Relaxed structures from a DFT study of the gas-phase oxidative addition Pt(CH3)2(CO) + HCl → PtH(CH3)2Cl(CO)

They can include metastable forms and fragments. Learned potentials proposed many of the starting structures.

A free molecule (3 C, 1 Cl, 7 H, 1 O and 1 Pt atoms, singlet), relaxed in ωB97X-D3(BJ):
13
pbc="F F F"
Pt 0.025 0.672 0.054
C 0.835 -1.113 -0.594
H 1.929 -1.095 -0.69
H 0.377 -1.209 -1.592
H 0.54 -1.97 0.024
C -1.533 -0.373 0.862
H -1.242 -1.331 1.314
H -2.025 0.259 1.616
H -2.257 -0.56 0.052
C 1.532 1.801 -0.712
O 2.355 2.459 -1.113
Cl -1.437 2.456 -0.331
H 0.902 0.004 1.111

The reactants' complex (3 C, 1 Cl, 7 H, 1 O and 1 Pt atoms, singlet), relaxed in ωB97X-D3(BJ):
13
pbc="F F F"
Pt -0.304 -0.247 0.486
C 0.204 1.712 0.248
H 1.297 1.782 0.139
H -0.11 2.349 1.088
H -0.265 2.084 -0.675
C 0.596 -0.578 -1.352
H -0.139 -1.006 -2.062
H 1.018 0.317 -1.832
H 1.425 -1.305 -1.243
C -1.113 0.147 2.178
O -1.578 0.443 3.175
Cl -0.792 -2.732 0.495
H -0.24 -2.965 -0.644
